Relaxed structures: Fm-3m BaO(100) on I4/mmm Ca4P2O(001)

5 cells of BaO(100) on 4 of Ca4P2O(001), with [031] along [010]; the film is strained by +2.8% and +2.8% in the plane and −1.5% along its normal. The learned potential PET-MAD placed the film on the substrate, for up to three pairs of terminations. DFT then relaxed up to 6 Å on each side of the interface, with the rest of the substrate held and the rest of the film rigid, and the same atoms of each slab alone.

The interface (35 Ba, 48 Ca, 47 O and 24 P atoms), relaxed in r2SCAN+rVV10:
154
Lattice="8.9659 0 0 0 8.9659 0 0 0 53.76" pbc="T T F"
Ca 0.003 0.005 7.426
Ca 4.485 0.005 7.426
Ca 0.003 4.488 7.426
Ca 4.485 4.488 7.426
P 2.236 2.239 7.875
P 6.719 2.239 7.875
P 2.236 6.722 7.875
P 6.719 6.722 7.875
Ca 4.48 2.241 9.94
Ca 8.963 2.241 9.94
O -0.001 4.481 9.896
Ca 2.239 4.482 9.937
O 4.482 4.481 9.896
Ca 6.722 4.482 9.937
Ca 4.48 6.724 9.94
Ca 8.963 6.724 9.94
O -0.001 8.964 9.896
Ca 2.239 8.965 9.937
O 4.482 8.964 9.896
Ca 6.722 8.965 9.937
P 2.241 2.241 11.996
P 6.724 2.241 11.996
P 2.241 6.724 11.996
P 6.724 6.724 11.996
Ca 0 0 12.556
Ca 4.483 0 12.556
Ca 0 4.483 12.556
Ca 4.483 4.483 12.556
Ca 2.241 2.241 14.859
Ca 6.724 2.241 14.859
Ca 2.241 6.724 14.859
Ca 6.724 6.724 14.859
P 0 0 15.418
P 4.483 0 15.418
P 0 4.483 15.418
P 4.483 4.483 15.418
Ca 2.241 0 17.459
Ca 6.724 0 17.459
Ca 0 2.241 17.459
O 2.241 2.241 17.459
Ca 4.483 2.241 17.459
O 6.724 2.241 17.459
Ca 2.241 4.483 17.459
Ca 6.724 4.483 17.459
Ca 0 6.724 17.459
O 2.241 6.724 17.459
Ca 4.483 6.724 17.459
O 6.724 6.724 17.459
P 0 0 19.5
P 4.483 0 19.5
P 0 4.483 19.5
P 4.483 4.483 19.5
Ca 2.241 2.241 20.06
Ca 6.724 2.241 20.06
Ca 2.241 6.724 20.06
Ca 6.724 6.724 20.06
Ca 0 0 22.363
Ca 4.483 0 22.363
Ca 0 4.483 22.363
Ca 4.483 4.483 22.363
P 2.241 2.241 22.922
P 6.724 2.241 22.922
P 2.241 6.724 22.922
P 6.724 6.724 22.922
Ca 8.938 2.209 24.863
Ca 4.511 2.273 24.862
Ca 2.21 4.51 24.862
Ca 2.274 8.938 24.863
O 4.508 0.037 24.957
O 8.942 4.445 24.958
O 4.446 4.507 24.955
O 0.038 8.941 24.959
Ca 6.695 4.515 25.071
Ca 8.934 6.694 25.072
Ca 4.515 6.754 25.071
Ca 6.755 8.933 25.072
P 2.243 2.241 26.862
P 6.726 2.242 27.05
P 2.242 6.723 27.05
P 6.721 6.723 27.161
Ca 4.511 0.474 27.566
Ca 8.945 4.01 27.566
Ca 4.011 4.508 27.566
Ca 0.476 8.941 27.567
O 4.564 0.74 29.85
O 8.892 3.742 29.85
O 3.747 4.561 29.85
O 0.746 8.888 29.85
Ba 7.2 0.35 30.024
Ba 2.246 2.239 30.047
Ba 6.259 4.129 30.017
Ba 0.36 6.252 30.025
Ba 4.135 7.195 30.019
O 6.736 6.728 30.5
O 7.527 0.575 32.736
Ba 4.897 1.333 32.704
Ba 8.563 3.144 32.704
O 5.925 3.914 32.734
Ba 3.151 4.887 32.703
O 0.577 5.92 32.737
O 3.915 7.524 32.733
Ba 1.341 8.555 32.706
O 2.244 2.24 32.809
Ba 6.721 6.713 32.891
Ba 7.626 0.446 35.449
O 4.936 1.343 35.449
Ba 2.247 2.239 35.449
O 8.523 3.136 35.449
Ba 5.833 4.032 35.449
O 3.143 4.929 35.449
Ba 0.453 5.826 35.449
O 6.73 6.722 35.449
Ba 4.04 7.619 35.449
O 1.35 8.515 35.449
O 7.626 0.446 38.165
Ba 4.936 1.343 38.165
O 2.247 2.239 38.165
Ba 8.523 3.136 38.165
O 5.833 4.032 38.165
Ba 3.143 4.929 38.165
O 0.453 5.826 38.165
Ba 6.73 6.722 38.165
O 4.04 7.619 38.165
Ba 1.35 8.515 38.165
Ba 7.626 0.446 40.882
O 4.936 1.343 40.882
Ba 2.247 2.239 40.882
O 8.523 3.136 40.882
Ba 5.833 4.032 40.882
O 3.143 4.929 40.882
Ba 0.453 5.826 40.882
O 6.73 6.722 40.882
Ba 4.04 7.619 40.882
O 1.35 8.515 40.882
Ba 4.939 1.346 43.616
Ba 8.526 3.139 43.616
Ba 3.146 4.933 43.616
Ba 6.732 6.726 43.616
Ba 1.353 8.519 43.616
O 7.607 0.444 43.673
O 2.228 2.237 43.673
O 5.814 4.03 43.673
O 0.435 5.824 43.673
O 4.021 7.617 43.673
O 4.928 1.325 46.17
O 8.514 3.118 46.17
O 3.134 4.912 46.17
O 6.721 6.705 46.17
O 1.341 8.498 46.17
Ba 7.623 0.442 46.284
Ba 2.243 2.235 46.284
Ba 5.83 4.028 46.284
Ba 0.45 5.822 46.284
Ba 4.036 7.615 46.284

The strained slab of Fm-3m BaO(100) alone (35 Ba and 35 O atoms), relaxed in r2SCAN+rVV10:
70
Lattice="8.9659 0 0 0 8.9659 0 0 0 30.24" pbc="T T F"
Ba 7.658 0.453 7.016
Ba 2.278 2.247 7.016
Ba 5.864 4.038 7.016
Ba 0.483 5.831 7.017
Ba 4.07 7.624 7.014
O 4.788 1.26 7.133
O 8.373 3.054 7.132
O 2.995 4.846 7.133
O 6.58 6.64 7.133
O 1.202 8.432 7.133
O 7.626 0.439 9.615
O 2.246 2.231 9.614
O 5.832 4.025 9.616
O 0.454 5.817 9.615
O 4.04 7.611 9.615
Ba 4.956 1.347 9.68
Ba 8.543 3.141 9.682
Ba 3.165 4.934 9.68
Ba 6.748 6.729 9.679
Ba 1.372 8.521 9.68
Ba 7.63 0.444 12.409
O 4.941 1.34 12.409
Ba 2.251 2.237 12.409
O 8.527 3.133 12.409
Ba 5.837 4.03 12.409
O 3.147 4.926 12.409
Ba 0.458 5.823 12.409
O 6.734 6.72 12.409
Ba 4.044 7.616 12.409
O 1.354 8.513 12.409
O 7.63 0.444 15.126
Ba 4.941 1.34 15.126
O 2.251 2.237 15.126
Ba 8.527 3.133 15.126
O 5.837 4.03 15.126
Ba 3.147 4.926 15.126
O 0.458 5.823 15.126
Ba 6.734 6.72 15.126
O 4.044 7.616 15.126
Ba 1.354 8.513 15.126
Ba 7.63 0.444 17.843
O 4.941 1.34 17.843
Ba 2.251 2.237 17.843
O 8.527 3.133 17.843
Ba 5.837 4.03 17.843
O 3.147 4.926 17.843
Ba 0.458 5.823 17.843
O 6.734 6.72 17.843
Ba 4.044 7.616 17.843
O 1.354 8.513 17.843
O 7.612 0.442 20.633
Ba 4.943 1.344 20.576
O 2.232 2.235 20.633
Ba 8.53 3.137 20.576
O 5.819 4.028 20.633
Ba 3.15 4.93 20.576
O 0.439 5.821 20.633
Ba 6.737 6.723 20.576
O 4.025 7.614 20.633
Ba 1.357 8.516 20.576
O 4.932 1.323 23.13
O 8.518 3.116 23.13
O 3.139 4.909 23.13
O 6.725 6.702 23.13
O 1.345 8.495 23.13
Ba 7.627 0.44 23.244
Ba 2.248 2.233 23.244
Ba 5.834 4.026 23.244
Ba 0.454 5.819 23.244
Ba 4.041 7.612 23.244
